Relaxed structures from a DFT study of an adlayer of CH on Mo/Si-terminated tetragonal MoSi2(110)

They can include metastable forms and reference structures, such as a clean host or a free molecule. Learned potentials proposed many of the starting structures, and made any amorphous part.

A slab (CHMo28Si56), relaxed in rev-vdW-DF2 with the first 42 atoms held:
86
Lattice="12.0174 0 0 -6.0044 10.4182 0 0 0 22.5" pbc="T T F"
Si 10.746 0.245 6
Mo 8.155 0.744 6
Si 5.564 1.243 6
Si 3.021 1.733 6
Mo 0.43 2.232 6
Si 9.857 2.732 6
Si 7.314 3.222 6
Mo 4.723 3.721 6
Si 2.132 4.22 6
Si -0.411 4.71 6
Mo -3.002 5.209 6
Si 6.424 5.708 6
Si 3.881 6.198 6
Mo 1.29 6.697 6
Si -1.301 7.197 6
Si -3.844 7.686 6
Mo 5.583 8.186 6
Si 2.992 8.685 6
Si 0.449 9.175 6
Mo -2.142 9.674 6
Si -4.733 10.173 6
Mo 0 0 8.274
Si 9.426 0.499 8.274
Si 6.884 0.989 8.274
Mo 4.293 1.488 8.274
Si 1.702 1.988 8.274
Si -0.841 2.477 8.274
Mo 8.585 2.977 8.274
Si 5.994 3.476 8.274
Si 3.451 3.966 8.274
Mo 0.86 4.465 8.274
Si -1.731 4.964 8.274
Si 7.744 5.454 8.274
Mo 5.153 5.953 8.274
Si 2.562 6.452 8.274
Si 0.019 6.942 8.274
Mo -2.572 7.441 8.274
Si 6.854 7.941 8.274
Si 4.312 8.431 8.274
Mo 1.721 8.93 8.274
Si -0.871 9.429 8.274
Si -3.413 9.919 8.274
Mo 8.155 0.744 10.508
Mo 0.437 2.234 10.544
Mo 4.719 3.722 10.521
Mo 9.01 5.191 10.506
Mo 1.295 6.715 10.506
Mo 5.586 8.184 10.521
Mo -2.149 9.672 10.545
Si 10.754 0.244 10.573
Si 5.556 1.244 10.572
Si 3.013 1.74 10.585
Si 9.862 2.724 10.577
Si 7.309 3.216 10.56
Si 2.133 4.246 10.559
Si -0.417 4.721 10.556
Si 6.422 5.698 10.564
Si 3.884 6.208 10.564
Si -1.295 7.185 10.556
Si -3.845 7.66 10.559
Si 2.997 8.69 10.56
Si 0.443 9.182 10.577
Si -4.725 10.167 10.585
Mo 4.251 1.508 12.743
Mo 8.565 2.945 12.714
Mo 0.832 4.531 12.707
Mo 5.153 5.953 12.715
Mo -2.544 7.375 12.706
Mo 1.741 8.961 12.714
Mo -5.961 10.399 12.744
Si 9.441 0.488 12.791
Si 6.869 1 12.791
Si 1.667 2.244 12.825
Si 5.959 3.447 12.817
Si 3.472 4.013 12.84
Si -1.763 4.9 12.817
Si 7.768 5.437 12.812
Si 2.538 6.47 12.812
Si 0.052 7.006 12.818
Si 6.833 7.895 12.839
Si 4.347 8.46 12.817
Si -3.378 9.662 12.826
Si -0.838 2.5 12.886
Si -0.874 9.407 12.886
C 2.15 0.745 13.764
H 2.149 0.747 14.861

A slab (CHMo28Si56), relaxed in rev-vdW-DF2 with the first 42 atoms held:
86
Lattice="12.0174 0 0 -6.0044 10.4182 0 0 0 22.5" pbc="T T F"
Si 10.746 0.245 6
Mo 8.155 0.744 6
Si 5.564 1.243 6
Si 3.021 1.733 6
Mo 0.43 2.232 6
Si 9.857 2.732 6
Si 7.314 3.222 6
Mo 4.723 3.721 6
Si 2.132 4.22 6
Si -0.411 4.71 6
Mo -3.002 5.209 6
Si 6.424 5.708 6
Si 3.881 6.198 6
Mo 1.29 6.697 6
Si -1.301 7.197 6
Si -3.844 7.686 6
Mo 5.583 8.186 6
Si 2.992 8.685 6
Si 0.449 9.175 6
Mo -2.142 9.674 6
Si -4.733 10.173 6
Mo 0 0 8.274
Si 9.426 0.499 8.274
Si 6.884 0.989 8.274
Mo 4.293 1.488 8.274
Si 1.702 1.988 8.274
Si -0.841 2.477 8.274
Mo 8.585 2.977 8.274
Si 5.994 3.476 8.274
Si 3.451 3.966 8.274
Mo 0.86 4.465 8.274
Si -1.731 4.964 8.274
Si 7.744 5.454 8.274
Mo 5.153 5.953 8.274
Si 2.562 6.452 8.274
Si 0.019 6.942 8.274
Mo -2.572 7.441 8.274
Si 6.854 7.941 8.274
Si 4.312 8.431 8.274
Mo 1.721 8.93 8.274
Si -0.871 9.429 8.274
Si -3.413 9.919 8.274
Mo 8.155 0.751 10.501
Mo 0.429 2.226 10.501
Mo 4.723 3.718 10.519
Mo 9.016 5.203 10.523
Si 3.893 6.195 10.538
Si -1.313 7.2 10.538
Mo 5.582 8.192 10.523
Mo -2.143 9.678 10.519
Si 10.742 0.248 10.563
Si 5.567 1.241 10.563
Si 3.018 1.736 10.563
Si 9.86 2.729 10.563
Si 7.313 3.219 10.572
Si 2.13 4.215 10.586
Si -0.411 4.705 10.586
Si 6.431 5.707 10.567
Mo 1.29 6.697 10.558
Si -3.851 7.688 10.567
Si 2.991 8.69 10.586
Si 0.451 9.18 10.586
Si -4.732 10.176 10.572
Mo -0.003 0.032 12.716
Mo 4.292 1.488 12.711
Mo 8.587 2.945 12.716
Mo 5.168 5.951 12.711
Mo -2.588 7.445 12.711
Si 9.391 0.472 12.793
Si 6.908 0.957 12.793
Si 1.676 2.02 12.793
Si -0.807 2.506 12.793
Si 5.968 3.478 12.826
Si 3.496 3.961 12.85
Mo 0.864 4.488 12.755
Si 7.782 5.44 12.841
Si 2.684 6.43 12.819
Si -0.104 6.965 12.819
Si 6.815 7.955 12.841
Mo 1.716 8.907 12.755
Si -0.916 9.434 12.85
Si -3.388 9.917 12.826
Si -1.773 4.964 12.859
Si 4.354 8.431 12.859
C 1.29 6.697 14.002
H 1.29 6.697 15.098

A slab (C3H3Mo28Si56), relaxed in rev-vdW-DF2 with the first 42 atoms held:
90
Lattice="12.0174 0 0 -6.0044 10.4182 0 0 0 22.5" pbc="T T F"
Si 10.746 0.245 6
Mo 8.155 0.744 6
Si 5.564 1.243 6
Si 3.021 1.733 6
Mo 0.43 2.232 6
Si 9.857 2.732 6
Si 7.314 3.222 6
Mo 4.723 3.721 6
Si 2.132 4.22 6
Si -0.411 4.71 6
Mo -3.002 5.209 6
Si 6.424 5.708 6
Si 3.881 6.198 6
Mo 1.29 6.697 6
Si -1.301 7.197 6
Si -3.844 7.686 6
Mo 5.583 8.186 6
Si 2.992 8.685 6
Si 0.449 9.175 6
Mo -2.142 9.674 6
Si -4.733 10.173 6
Mo 0 0 8.274
Si 9.426 0.499 8.274
Si 6.884 0.989 8.274
Mo 4.293 1.488 8.274
Si 1.702 1.988 8.274
Si -0.841 2.477 8.274
Mo 8.585 2.977 8.274
Si 5.994 3.476 8.274
Si 3.451 3.966 8.274
Mo 0.86 4.465 8.274
Si -1.731 4.964 8.274
Si 7.744 5.454 8.274
Mo 5.153 5.953 8.274
Si 2.562 6.452 8.274
Si 0.019 6.942 8.274
Mo -2.572 7.441 8.274
Si 6.854 7.941 8.274
Si 4.312 8.431 8.274
Mo 1.721 8.93 8.274
Si -0.871 9.429 8.274
Si -3.413 9.919 8.274
Si 10.76 0.23 10.541
Mo 8.155 0.744 10.532
Si 5.55 1.256 10.541
Mo 0.441 2.231 10.542
Mo 4.718 3.728 10.515
Mo -2.995 5.2 10.516
Mo 1.283 6.705 10.517
Mo 5.588 8.177 10.515
Mo -2.153 9.674 10.542
Si 3.011 1.741 10.576
Si 9.865 2.71 10.574
Si 7.306 3.217 10.566
Si 2.132 4.245 10.564
Si -0.422 4.713 10.569
Si 6.433 5.694 10.563
Si 3.872 6.21 10.563
Si -1.291 7.191 10.568
Si -3.844 7.659 10.564
Si 2.999 8.687 10.566
Si 0.44 9.194 10.574
Si -4.723 10.164 10.576
Mo 4.247 1.518 12.733
Mo 8.547 2.906 12.717
Mo 0.805 4.521 12.732
Mo 5.153 5.953 12.69
Mo -2.517 7.383 12.732
Mo 1.759 8.999 12.717
Mo -5.959 10.388 12.733
Si 9.571 0.492 12.802
Si 6.739 0.996 12.803
Si 1.664 2.242 12.808
Si 5.958 3.468 12.832
Si 3.453 4.006 12.809
Si -1.857 4.727 12.786
Si 7.73 5.383 12.841
Si 2.576 6.522 12.841
Si 0.146 7.18 12.784
Si 6.854 7.899 12.808
Si 4.348 8.438 12.832
Si -3.376 9.662 12.807
Si -0.827 2.454 12.925
Si -0.884 9.453 12.926
C 2.146 0.743 13.742
C -0.853 5.953 13.717
C 8.155 0.74 13.977
H 2.147 0.744 14.839
H -0.853 5.954 14.815
H 8.154 0.735 15.073

A slab (C3H3Mo28Si56), relaxed in rev-vdW-DF2 with the first 42 atoms held:
90
Lattice="12.0174 0 0 -6.0044 10.4182 0 0 0 22.5" pbc="T T F"
Si 10.746 0.245 6
Mo 8.155 0.744 6
Si 5.564 1.243 6
Si 3.021 1.733 6
Mo 0.43 2.232 6
Si 9.857 2.732 6
Si 7.314 3.222 6
Mo 4.723 3.721 6
Si 2.132 4.22 6
Si -0.411 4.71 6
Mo -3.002 5.209 6
Si 6.424 5.708 6
Si 3.881 6.198 6
Mo 1.29 6.697 6
Si -1.301 7.197 6
Si -3.844 7.686 6
Mo 5.583 8.186 6
Si 2.992 8.685 6
Si 0.449 9.175 6
Mo -2.142 9.674 6
Si -4.733 10.173 6
Mo 0 0 8.274
Si 9.426 0.499 8.274
Si 6.884 0.989 8.274
Mo 4.293 1.488 8.274
Si 1.702 1.988 8.274
Si -0.841 2.477 8.274
Mo 8.585 2.977 8.274
Si 5.994 3.476 8.274
Si 3.451 3.966 8.274
Mo 0.86 4.465 8.274
Si -1.731 4.964 8.274
Si 7.744 5.454 8.274
Mo 5.153 5.953 8.274
Si 2.562 6.452 8.274
Si 0.019 6.942 8.274
Mo -2.572 7.441 8.274
Si 6.854 7.941 8.274
Si 4.312 8.431 8.274
Mo 1.721 8.93 8.274
Si -0.871 9.429 8.274
Si -3.413 9.919 8.274
Si 10.738 0.234 10.536
Mo 8.157 0.75 10.499
Si 5.564 1.224 10.538
Mo 0.419 2.233 10.542
Mo 1.301 6.697 10.542
Si -3.842 7.706 10.538
Mo 5.581 8.18 10.498
Si 2.999 8.697 10.537
Si 0.448 9.18 10.544
Mo -2.142 9.674 10.483
Si -4.732 10.167 10.544
Si 3 1.714 10.559
Si 9.858 2.731 10.593
Si 7.304 3.221 10.598
Mo 4.72 3.722 10.561
Si 2.132 4.216 10.6
Si -0.412 4.714 10.6
Mo -2.999 5.209 10.561
Si 6.434 5.709 10.597
Si 3.88 6.199 10.592
Si -1.28 7.216 10.558
Mo 4.283 1.415 12.684
Mo 8.573 2.919 12.749
Mo 5.164 6.011 12.749
Mo -2.563 7.515 12.684
Mo 1.725 8.978 12.676
Mo 6.008 10.37 12.676
Si 9.408 0.48 12.798
Si 6.894 0.969 12.794
Si -0.874 2.242 12.806
Si 5.947 3.231 12.843
Si 3.408 3.696 12.833
Mo 0.86 4.465 12.773
Si -1.688 5.235 12.833
Si 7.791 5.699 12.842
Si 2.597 6.689 12.805
Si 6.845 7.961 12.794
Si 4.332 8.45 12.798
Si -0.855 9.418 12.783
Si -3.428 9.93 12.783
Si 1.653 1.931 12.913
Si 0.069 6.998 12.914
C -1.292 3.727 13.787
C 6.87 4.465 13.835
C 3.012 5.204 13.788
H -1.223 3.74 14.881
H 6.87 4.465 14.931
H 2.944 5.19 14.881

A slab (C3H3Mo28Si56), relaxed in rev-vdW-DF2 with the first 42 atoms held:
90
Lattice="12.0174 0 0 -6.0044 10.4182 0 0 0 22.5" pbc="T T F"
Si 10.746 0.245 6
Mo 8.155 0.744 6
Si 5.564 1.243 6
Si 3.021 1.733 6
Mo 0.43 2.232 6
Si 9.857 2.732 6
Si 7.314 3.222 6
Mo 4.723 3.721 6
Si 2.132 4.22 6
Si -0.411 4.71 6
Mo -3.002 5.209 6
Si 6.424 5.708 6
Si 3.881 6.198 6
Mo 1.29 6.697 6
Si -1.301 7.197 6
Si -3.844 7.686 6
Mo 5.583 8.186 6
Si 2.992 8.685 6
Si 0.449 9.175 6
Mo -2.142 9.674 6
Si -4.733 10.173 6
Mo 0 0 8.274
Si 9.426 0.499 8.274
Si 6.884 0.989 8.274
Mo 4.293 1.488 8.274
Si 1.702 1.988 8.274
Si -0.841 2.477 8.274
Mo 8.585 2.977 8.274
Si 5.994 3.476 8.274
Si 3.451 3.966 8.274
Mo 0.86 4.465 8.274
Si -1.731 4.964 8.274
Si 7.744 5.454 8.274
Mo 5.153 5.953 8.274
Si 2.562 6.452 8.274
Si 0.019 6.942 8.274
Mo -2.572 7.441 8.274
Si 6.854 7.941 8.274
Si 4.312 8.431 8.274
Mo 1.721 8.93 8.274
Si -0.871 9.429 8.274
Si -3.413 9.919 8.274
Mo 8.169 0.755 10.525
Si 3.01 1.7 10.545
Mo 0.429 2.235 10.512
Mo -3.01 5.23 10.527
Mo 1.297 6.689 10.536
Mo 5.575 8.192 10.531
Mo -2.141 9.659 10.487
Si 10.738 0.264 10.569
Si 5.577 1.207 10.552
Si 9.859 2.767 10.56
Si 7.3 3.232 10.57
Mo 4.715 3.702 10.557
Si 2.135 4.204 10.583
Si -0.417 4.722 10.584
Si 6.43 5.706 10.584
Si 3.87 6.179 10.579
Si -1.285 7.198 10.569
Si -3.849 7.707 10.556
Si 3.005 8.694 10.559
Si 0.462 9.169 10.559
Si -4.743 10.175 10.557
Mo 11.971 0.037 12.725
Mo 4.287 1.367 12.687
Mo 8.537 3.039 12.727
Mo 0.882 4.428 12.736
Mo 5.174 5.952 12.729
Mo -2.549 7.494 12.704
Mo 1.764 8.933 12.72
Si 9.398 0.782 12.796
Si 1.651 1.926 12.835
Si -0.841 2.541 12.808
Si 5.909 3.214 12.831
Si 3.429 3.647 12.848
Si 7.797 5.699 12.804
Si 2.563 6.604 12.809
Si 4.365 8.242 12.789
Si -0.816 9.378 12.764
Si -3.45 9.911 12.753
Si 6.9 0.97 12.885
Si -1.726 4.999 12.864
Si 0.051 6.952 12.878
Si 6.836 7.956 12.874
C 3.87 9.724 13.744
C 6.858 4.461 13.783
C 2.98 5.123 13.807
H 3.88 9.704 14.839
H 6.899 4.417 14.878
H 2.927 5.129 14.901

A slab (C3H3Mo28Si56), relaxed in rev-vdW-DF2 with the first 42 atoms held:
90
Lattice="12.0174 0 0 -6.0044 10.4182 0 0 0 22.5" pbc="T T F"
Si 10.746 0.245 6
Mo 8.155 0.744 6
Si 5.564 1.243 6
Si 3.021 1.733 6
Mo 0.43 2.232 6
Si 9.857 2.732 6
Si 7.314 3.222 6
Mo 4.723 3.721 6
Si 2.132 4.22 6
Si -0.411 4.71 6
Mo -3.002 5.209 6
Si 6.424 5.708 6
Si 3.881 6.198 6
Mo 1.29 6.697 6
Si -1.301 7.197 6
Si -3.844 7.686 6
Mo 5.583 8.186 6
Si 2.992 8.685 6
Si 0.449 9.175 6
Mo -2.142 9.674 6
Si -4.733 10.173 6
Mo 0 0 8.274
Si 9.426 0.499 8.274
Si 6.884 0.989 8.274
Mo 4.293 1.488 8.274
Si 1.702 1.988 8.274
Si -0.841 2.477 8.274
Mo 8.585 2.977 8.274
Si 5.994 3.476 8.274
Si 3.451 3.966 8.274
Mo 0.86 4.465 8.274
Si -1.731 4.964 8.274
Si 7.744 5.454 8.274
Mo 5.153 5.953 8.274
Si 2.562 6.452 8.274
Si 0.019 6.942 8.274
Mo -2.572 7.441 8.274
Si 6.854 7.941 8.274
Si 4.312 8.431 8.274
Mo 1.721 8.93 8.274
Si -0.871 9.429 8.274
Si -3.413 9.919 8.274
Mo 8.159 0.757 10.504
Mo 0.427 2.235 10.512
Mo 9.006 5.202 10.525
Mo 1.302 6.692 10.539
Mo 5.582 8.189 10.511
Si 3.001 8.705 10.545
Si 0.459 9.169 10.529
Mo -2.146 9.654 10.528
Si -4.747 10.175 10.529
Si 10.741 0.254 10.553
Si 5.566 1.22 10.554
Si 3.01 1.712 10.555
Si 9.854 2.737 10.569
Si 7.301 3.226 10.586
Mo 4.723 3.731 10.56
Si 2.14 4.213 10.586
Si -0.417 4.712 10.585
Si 6.432 5.713 10.588
Si 3.876 6.203 10.594
Si -1.287 7.188 10.586
Si -3.843 7.693 10.56
Mo 11.996 0.006 12.701
Mo 4.27 1.379 12.687
Mo 8.561 2.985 12.739
Mo 0.878 4.436 12.741
Mo 5.166 5.998 12.739
Mo -2.541 7.489 12.73
Mo 1.736 8.975 12.697
Si 9.411 0.538 12.792
Si 6.913 0.965 12.839
Si -0.848 2.494 12.792
Si 5.895 3.212 12.842
Si 3.429 3.671 12.84
Si -1.721 4.999 12.841
Si 7.807 5.693 12.794
Si 2.59 6.68 12.817
Si 6.823 7.968 12.839
Si 4.338 8.447 12.798
Si -0.741 9.393 12.811
Si -3.535 9.925 12.803
Si 1.645 1.947 12.851
Si 0.054 6.947 12.882
C 6.88 4.447 13.771
C 2.975 5.176 13.782
C -2.148 9.617 13.992
H 6.911 4.428 14.867
H 2.947 5.158 14.878
H -2.152 9.606 15.087

A slab (C7H7Mo28Si56), relaxed in rev-vdW-DF2 with the first 42 atoms held:
98
Lattice="12.0174 0 0 -6.0044 10.4182 0 0 0 22.5" pbc="T T F"
Si 10.746 0.245 6
Mo 8.155 0.744 6
Si 5.564 1.243 6
Si 3.021 1.733 6
Mo 0.43 2.232 6
Si 9.857 2.732 6
Si 7.314 3.222 6
Mo 4.723 3.721 6
Si 2.132 4.22 6
Si -0.411 4.71 6
Mo -3.002 5.209 6
Si 6.424 5.708 6
Si 3.881 6.198 6
Mo 1.29 6.697 6
Si -1.301 7.197 6
Si -3.844 7.686 6
Mo 5.583 8.186 6
Si 2.992 8.685 6
Si 0.449 9.175 6
Mo -2.142 9.674 6
Si -4.733 10.173 6
Mo 0 0 8.274
Si 9.426 0.499 8.274
Si 6.884 0.989 8.274
Mo 4.293 1.488 8.274
Si 1.702 1.988 8.274
Si -0.841 2.477 8.274
Mo 8.585 2.977 8.274
Si 5.994 3.476 8.274
Si 3.451 3.966 8.274
Mo 0.86 4.465 8.274
Si -1.731 4.964 8.274
Si 7.744 5.454 8.274
Mo 5.153 5.953 8.274
Si 2.562 6.452 8.274
Si 0.019 6.942 8.274
Mo -2.572 7.441 8.274
Si 6.854 7.941 8.274
Si 4.312 8.431 8.274
Mo 1.721 8.93 8.274
Si -0.871 9.429 8.274
Si -3.413 9.919 8.274
Si 10.734 0.23 10.525
Mo 8.156 0.758 10.534
Si 5.554 1.245 10.542
Mo 0.426 2.23 10.534
Mo 4.723 3.721 10.521
Mo -2.998 5.211 10.534
Si 3.891 6.197 10.542
Mo 1.289 6.684 10.534
Si -1.289 7.212 10.525
Si -3.837 7.692 10.52
Mo 5.578 8.171 10.535
Mo -2.138 9.689 10.535
Si -4.739 10.168 10.52
Si 3.001 1.745 10.589
Si 9.865 2.734 10.595
Si 7.307 3.228 10.593
Si 2.138 4.214 10.593
Si -0.42 4.708 10.595
Si 6.444 5.697 10.589
Si 2.98 8.684 10.551
Si 0.461 9.175 10.551
Mo 4.242 1.448 12.717
Mo 8.564 2.901 12.72
Mo 0.881 4.54 12.72
Mo 5.203 5.993 12.718
Mo -2.542 7.517 12.67
Mo 1.72 8.93 12.709
Mo 5.983 10.342 12.67
Si 9.471 0.438 12.839
Si 6.795 0.976 12.839
Si 1.572 1.804 12.838
Si -0.886 2.265 12.822
Si 5.937 3.291 12.804
Si 3.508 4.15 12.804
Si -1.686 5.176 12.823
Si 7.874 5.638 12.837
Si 2.65 6.466 12.839
Si -0.026 7.003 12.839
Si 6.95 7.95 12.814
Si 4.234 8.401 12.847
Si -0.793 9.459 12.847
Si -3.509 9.909 12.815
C 2.545 2.977 13.844
C 6.901 4.464 13.843
C -1.286 3.721 13.859
C 8.153 0.79 14.08
C 1.292 6.651 14.08
C 5.604 8.14 14.06
C -2.163 9.719 14.06
H 2.567 2.966 14.937
H 6.881 4.474 14.937
H -1.287 3.721 14.952
H 8.153 0.784 15.172
H 1.293 6.659 15.172
H 5.629 8.148 15.152
H -2.187 9.714 15.152

A slab (C7H7Mo28Si56), relaxed in rev-vdW-DF2 with the first 42 atoms held:
98
Lattice="12.0174 0 0 -6.0044 10.4182 0 0 0 22.5" pbc="T T F"
Si 10.746 0.245 6
Mo 8.155 0.744 6
Si 5.564 1.243 6
Si 3.021 1.733 6
Mo 0.43 2.232 6
Si 9.857 2.732 6
Si 7.314 3.222 6
Mo 4.723 3.721 6
Si 2.132 4.22 6
Si -0.411 4.71 6
Mo -3.002 5.209 6
Si 6.424 5.708 6
Si 3.881 6.198 6
Mo 1.29 6.697 6
Si -1.301 7.197 6
Si -3.844 7.686 6
Mo 5.583 8.186 6
Si 2.992 8.685 6
Si 0.449 9.175 6
Mo -2.142 9.674 6
Si -4.733 10.173 6
Mo 0 0 8.274
Si 9.426 0.499 8.274
Si 6.884 0.989 8.274
Mo 4.293 1.488 8.274
Si 1.702 1.988 8.274
Si -0.841 2.477 8.274
Mo 8.585 2.977 8.274
Si 5.994 3.476 8.274
Si 3.451 3.966 8.274
Mo 0.86 4.465 8.274
Si -1.731 4.964 8.274
Si 7.744 5.454 8.274
Mo 5.153 5.953 8.274
Si 2.562 6.452 8.274
Si 0.019 6.942 8.274
Mo -2.572 7.441 8.274
Si 6.854 7.941 8.274
Si 4.312 8.431 8.274
Mo 1.721 8.93 8.274
Si -0.871 9.429 8.274
Si -3.413 9.919 8.274
Si 10.751 0.235 10.534
Mo 8.153 0.749 10.53
Si 5.557 1.246 10.517
Mo 0.428 2.24 10.54
Mo 4.718 3.716 10.535
Mo -2.997 5.214 10.535
Mo 1.293 6.691 10.539
Si -3.836 7.685 10.517
Mo 5.585 8.182 10.53
Si 2.987 8.696 10.533
Mo -2.142 9.675 10.524
Si 2.996 1.728 10.555
Si 9.86 2.728 10.592
Si 7.311 3.232 10.583
Si 2.14 4.234 10.572
Si -0.419 4.697 10.573
Si 6.427 5.699 10.582
Si 3.878 6.202 10.592
Si -1.275 7.204 10.555
Si 0.442 9.179 10.572
Si -4.725 10.17 10.572
Mo 4.232 1.508 12.697
Mo 8.567 2.891 12.718
Mo 0.861 4.466 12.742
Mo 5.172 6.041 12.718
Mo -2.511 7.425 12.698
Mo 1.701 9.018 12.699
Mo 6.034 10.332 12.699
Si 9.477 0.439 12.85
Si 6.799 1.051 12.829
Si 1.665 2.14 12.832
Si -0.895 2.211 12.811
Si 5.939 3.316 12.798
Si 3.457 3.832 12.809
Si -1.736 5.101 12.809
Si 7.799 5.616 12.797
Si 2.617 6.722 12.81
Si 0.057 6.792 12.833
Si 6.94 7.881 12.829
Si -3.434 9.695 12.794
Si -0.85 9.656 12.794
Si 4.262 8.493 12.85
C 2.144 0.699 13.842
C -1.29 3.666 13.837
C 3.013 5.268 13.836
C -0.423 8.234 13.842
C 6.87 4.466 13.87
C 8.128 0.771 14.077
C 5.611 8.162 14.078
H 2.175 0.702 14.935
H -1.242 3.687 14.929
H 2.969 5.245 14.929
H -0.452 8.23 14.935
H 6.873 4.466 14.963
H 8.116 0.76 15.17
H 5.624 8.172 15.17

A slab (C7H7Mo28Si56), relaxed in rev-vdW-DF2 with the first 42 atoms held:
98
Lattice="12.0174 0 0 -6.0044 10.4182 0 0 0 22.5" pbc="T T F"
Si 10.746 0.245 6
Mo 8.155 0.744 6
Si 5.564 1.243 6
Si 3.021 1.733 6
Mo 0.43 2.232 6
Si 9.857 2.732 6
Si 7.314 3.222 6
Mo 4.723 3.721 6
Si 2.132 4.22 6
Si -0.411 4.71 6
Mo -3.002 5.209 6
Si 6.424 5.708 6
Si 3.881 6.198 6
Mo 1.29 6.697 6
Si -1.301 7.197 6
Si -3.844 7.686 6
Mo 5.583 8.186 6
Si 2.992 8.685 6
Si 0.449 9.175 6
Mo -2.142 9.674 6
Si -4.733 10.173 6
Mo 0 0 8.274
Si 9.426 0.499 8.274
Si 6.884 0.989 8.274
Mo 4.293 1.488 8.274
Si 1.702 1.988 8.274
Si -0.841 2.477 8.274
Mo 8.585 2.977 8.274
Si 5.994 3.476 8.274
Si 3.451 3.966 8.274
Mo 0.86 4.465 8.274
Si -1.731 4.964 8.274
Si 7.744 5.454 8.274
Mo 5.153 5.953 8.274
Si 2.562 6.452 8.274
Si 0.019 6.942 8.274
Mo -2.572 7.441 8.274
Si 6.854 7.941 8.274
Si 4.312 8.431 8.274
Mo 1.721 8.93 8.274
Si -0.871 9.429 8.274
Si -3.413 9.919 8.274
Mo 8.16 0.763 10.538
Si 5.55 1.226 10.53
Si 3.009 1.726 10.542
Si 9.852 2.74 10.546
Mo 4.714 3.709 10.547
Mo 9.012 5.21 10.524
Mo 1.294 6.704 10.54
Si -3.838 7.673 10.512
Mo 5.587 8.191 10.54
Si 3 8.709 10.525
Mo -2.153 9.666 10.513
Si 10.77 0.249 10.553
Mo 0.442 2.262 10.56
Si 7.298 3.227 10.58
Si 2.155 4.244 10.554
Si -0.425 4.723 10.574
Si 6.423 5.698 10.592
Si 3.883 6.216 10.595
Si -1.279 7.2 10.559
Si 0.444 9.196 10.553
Si -4.733 10.177 10.584
Mo 4.223 1.458 12.714
Mo 8.538 2.907 12.708
Mo 0.847 4.47 12.746
Mo 5.169 6.04 12.726
Mo -2.501 7.4 12.707
Mo 1.74 9.012 12.67
Si 9.494 0.493 12.818
Si 6.75 0.965 12.823
Si 1.638 2.087 12.825
Si 5.909 3.279 12.821
Si 3.461 3.825 12.812
Si -1.822 4.74 12.784
Si 7.791 5.593 12.819
Si 2.606 6.702 12.825
Si 0.14 7.178 12.841
Si 6.939 7.877 12.816
Si -3.326 9.652 12.769
Mo -5.974 10.375 12.755
Si -0.925 2.423 12.889
Si 4.266 8.495 12.866
Si -0.854 9.43 12.892
C 2.202 0.636 13.799
C -0.85 5.95 13.773
C 6.801 4.469 13.874
C 3.028 5.258 13.862
C 8.122 0.77 14.044
C 0.434 2.995 14.121
C 5.637 8.216 14.079
H 2.16 0.614 14.891
H -0.877 5.955 14.867
H 6.821 4.457 14.967
H 3.005 5.248 14.955
H 8.117 0.759 15.137
H 0.477 2.768 15.193
H 5.666 8.217 15.171

A slab (C8H8Mo28Si56), relaxed in rev-vdW-DF2 with the first 42 atoms held:
100
Lattice="12.0174 0 0 -6.0044 10.4182 0 0 0 22.5" pbc="T T F"
Si 10.746 0.245 6
Mo 8.155 0.744 6
Si 5.564 1.243 6
Si 3.021 1.733 6
Mo 0.43 2.232 6
Si 9.857 2.732 6
Si 7.314 3.222 6
Mo 4.723 3.721 6
Si 2.132 4.22 6
Si -0.411 4.71 6
Mo -3.002 5.209 6
Si 6.424 5.708 6
Si 3.881 6.198 6
Mo 1.29 6.697 6
Si -1.301 7.197 6
Si -3.844 7.686 6
Mo 5.583 8.186 6
Si 2.992 8.685 6
Si 0.449 9.175 6
Mo -2.142 9.674 6
Si -4.733 10.173 6
Mo 0 0 8.274
Si 9.426 0.499 8.274
Si 6.884 0.989 8.274
Mo 4.293 1.488 8.274
Si 1.702 1.988 8.274
Si -0.841 2.477 8.274
Mo 8.585 2.977 8.274
Si 5.994 3.476 8.274
Si 3.451 3.966 8.274
Mo 0.86 4.465 8.274
Si -1.731 4.964 8.274
Si 7.744 5.454 8.274
Mo 5.153 5.953 8.274
Si 2.562 6.452 8.274
Si 0.019 6.942 8.274
Mo -2.572 7.441 8.274
Si 6.854 7.941 8.274
Si 4.312 8.431 8.274
Mo 1.721 8.93 8.274
Si -0.871 9.429 8.274
Si -3.413 9.919 8.274
Si 10.76 0.241 10.545
Mo 8.155 0.729 10.528
Si 5.578 1.255 10.523
Si 3.034 1.728 10.522
Mo 4.723 3.735 10.545
Si 2.148 4.199 10.484
Si -0.449 4.69 10.486
Mo -2.998 5.215 10.54
Si 6.422 5.704 10.544
Mo 5.582 8.179 10.526
Mo -2.14 9.675 10.528
Mo 0.433 2.26 10.558
Si 9.836 2.719 10.555
Si 7.326 3.216 10.556
Si 3.886 6.212 10.555
Mo 1.275 6.651 10.566
Si -1.318 7.213 10.561
Si -3.857 7.695 10.598
Si 3.002 8.684 10.598
Si 0.439 9.174 10.599
Si -4.716 10.167 10.585
Mo 0.054 0.034 12.7
Mo 4.318 1.552 12.662
Mo 8.588 2.972 12.711
Mo 5.098 5.902 12.702
Si 2.558 6.297 12.741
Si -0.106 6.799 12.732
Mo -2.595 7.355 12.719
Mo 1.74 9.012 12.719
Si 6.836 1.036 12.841
Si 1.808 1.953 12.833
Si 3.405 3.921 12.82
Si -1.742 4.894 12.829
Si 6.792 7.743 12.811
Si 4.372 8.628 12.835
Si -0.825 9.649 12.836
Si -3.297 10.091 12.839
Si 9.509 0.494 12.858
Si -0.937 2.412 12.855
Si 6.078 3.489 12.868
Mo 0.847 4.481 12.878
Si 7.643 5.445 12.871
C -4.242 8.899 13.845
C 3.396 7.456 13.867
C -0.417 8.189 13.869
C 8.15 0.694 14.089
C 0.464 2.275 14.052
C 4.723 3.736 14.095
C 8.992 5.233 14.107
C 1.039 5.503 14.41
H -4.275 8.901 14.938
H 3.411 7.428 14.959
H -0.423 8.168 14.961
H 0.487 2.337 15.143
H 8.141 0.698 15.181
H 4.711 3.738 15.186
H 9.001 5.224 15.199
H 1.149 6.117 15.313
